Relaxed crystal structures

Ti2NbCl3 (C2/m), relaxed in r2SCAN+D4:
{"group": "C2/m", "cell": {"a": 5.638, "b": 9.643, "c": 8.898, "beta": 103.41}, "sites": [["Nb", "4i", 0.185, 0, 0.1225], ["Ti", "8j", 0.1836, 0.3359, 0.126], ["Cl", "4i", 0.6023, 0, 0.3164], ["Cl", "8j", 0.5945, 0.3302, 0.3147]]}

Ti2Nb4N3Cl6 (C2/m), relaxed in r2SCAN+D4:
{"group": "C2/m", "cell": {"a": 5.768, "b": 10.111, "c": 8.533, "beta": 89.77}, "sites": [["Ti", "4i", 0.3164, 0, 0.11], ["Nb", "8j", 0.3423, 0.3257, 0.113], ["N", "2a", 0, 0, 0], ["N", "4g", 0, 0.3505, 0], ["Cl", "4i", 0.6668, 0, 0.3087], ["Cl", "8j", 0.6715, 0.3361, 0.3196]]}

Ti2Nb4N3Cl4F2 (C2/m), relaxed in r2SCAN+D4:
{"group": "C2/m", "cell": {"a": 5.512, "b": 10.018, "c": 8.573, "beta": 95.63}, "sites": [["Ti", "4i", 0.3383, 0, 0.1204], ["Nb", "8j", 0.363, 0.3271, 0.1184], ["N", "2a", 0, 0, 0], ["N", "4g", 0, 0.3524, 0], ["F", "4i", 0.7121, 0, 0.2483], ["Cl", "8j", 0.7309, 0.3389, 0.3292]]}

Ti2Nb4N3Cl4F2 (C2/m), relaxed in r2SCAN+D4:
{"group": "C2/m", "cell": {"a": 5.221, "b": 9.09, "c": 9.721, "beta": 108.71}, "sites": [["Ti", "4i", 0.4133, 0, 0.1402], ["Nb", "8j", 0.4208, 0.3353, 0.1451], ["N", "2a", 0, 0, 0], ["N", "4g", 0, 0.336, 0], ["F", "4i", 0.1789, 0, 0.286], ["Cl", "8j", 0.1966, 0.3363, 0.3366]]}

Ti2Nb4N3I2Cl4 (C2/m), relaxed in r2SCAN+D4:
{"group": "C2/m", "cell": {"a": 5.917, "b": 10.194, "c": 9.264, "beta": 95.33}, "sites": [["Ti", "4i", 0.3315, 0, 0.0974], ["Nb", "8j", 0.3557, 0.3259, 0.1032], ["N", "2a", 0, 0, 0], ["N", "4g", 0, 0.3489, 0], ["I", "4i", 0.7166, 0, 0.3352], ["Cl", "8j", 0.7129, 0.3359, 0.2884]]}

Ti2Nb4N3Cl5F (Cm), relaxed in r2SCAN+D4:
{"group": "Cm", "cell": {"a": 5.67, "b": 10.086, "c": 8.549, "beta": 90.43}, "sites": [["Ti", "2a", 0.322, 0, 0.115], ["Ti", "2a", 0.6832, 0, 0.8887], ["Nb", "4b", 0.3428, 0.3285, 0.1171], ["Nb", "4b", 0.6526, 0.325, 0.8892], ["N", "2a", 0.0019, 0, 0.0025], ["N", "4b", -0.0019, 0.3512, 0.0025], ["F", "2a", 0.676, 0, 0.2471], ["Cl", "4b", 0.6802, 0.3376, 0.3248], ["Cl", "2a", 0.3253, 0, 0.6934], ["Cl", "4b", 0.3206, 0.3363, 0.6803]]}

Ti2Nb4N3Cl5F (Pc), relaxed in r2SCAN+D4:
{"group": "Pa", "cell": {"a": 5.692, "b": 10.042, "c": 8.551, "beta": 90.43}, "sites": [["Ti", "2a", 0.322, 0.2595, 0.116], ["Ti", "2a", 0.6834, 0.2414, 0.8863], ["Nb", "2a", 0.3585, 0.5784, 0.1183], ["Nb", "2a", 0.3265, 0.9201, 0.1142], ["Nb", "2a", 0.6682, 0.578, 0.8904], ["Nb", "2a", 0.6392, 0.9268, 0.8865], ["N", "2a", 0.002, 0.2487, 0.0016], ["N", "2a", 0.0196, 0.6003, 0.0027], ["N", "2a", 0.9774, 0.8979, 0.0009], ["F", "2a", 0.6752, 0.2519, 0.2467], ["Cl", "2a", 0.6895, 0.5845, 0.3284], ["Cl", "2a", 0.6665, 0.9112, 0.3192], ["Cl", "2a", 0.3268, 0.2485, 0.6924], ["Cl", "2a", 0.3307, 0.5873, 0.6849], ["Cl", "2a", 0.3146, 0.9158, 0.6747]]}

Ti2Nb4N3Cl5F (P-1), relaxed in r2SCAN+D4:
{"group": "P-1", "cell": {"a": 5.69, "b": 10.038, "c": 8.548, "alpha": 89.65, "beta": 90.88, "gamma": 89.93}, "sites": [["Ti", "2i", 0.323, 0.0086, 0.1167], ["Ti", "2i", 0.8192, 0.4902, 0.1132], ["Nb", "2i", 0.3613, 0.323, 0.1156], ["Nb", "2i", 0.3304, 0.6725, 0.1125], ["Nb", "2i", 0.8611, 0.1713, 0.1163], ["Nb", "2i", 0.8296, 0.8305, 0.1113], ["N", "1a", 0, 0, 0], ["N", "1e", 0.5, 0.5, 0], ["N", "2i", 0.0213, 0.3505, 0.001], ["N", "2i", 0.5219, 0.1483, 0.0007], ["F", "2i", 0.6787, 0.0007, 0.2449], ["Cl", "2i", 0.1758, 0.497, 0.3103], ["Cl", "2i", 0.6892, 0.328, 0.326], ["Cl", "2i", 0.6712, 0.6649, 0.3168], ["Cl", "2i", 0.1934, 0.1599, 0.3288], ["Cl", "2i", 0.171, 0.8403, 0.3178]]}

Ti2Nb4N3Cl5F (Cm), relaxed in r2SCAN+D4:
{"group": "Cm", "cell": {"a": 17.044, "b": 3.32, "c": 8.61, "beta": 90.52}, "sites": [["Ti", "2a", 0.103, 0, 0.12], ["Ti", "2a", 0.5366, 0, 0.8756], ["Nb", "2a", 0.7573, 0, 0.1188], ["Nb", "2a", 0.4366, 0, 0.1072], ["Nb", "2a", 0.205, 0, 0.8918], ["Nb", "2a", 0.8806, 0, 0.8855], ["N", "2a", -0.0018, 0, -0.0035], ["N", "2a", 0.6419, 0, -0.0023], ["N", "2a", 0.3194, 0, 0.0039], ["F", "2a", 0.5457, 0, 0.2471], ["Cl", "2a", 0.2011, 0, 0.3297], ["Cl", "2a", 0.8814, 0, 0.3145], ["Cl", "2a", 0.0959, 0, 0.6832], ["Cl", "2a", 0.4309, 0, 0.6741], ["Cl", "2a", 0.7636, 0, 0.6874]]}
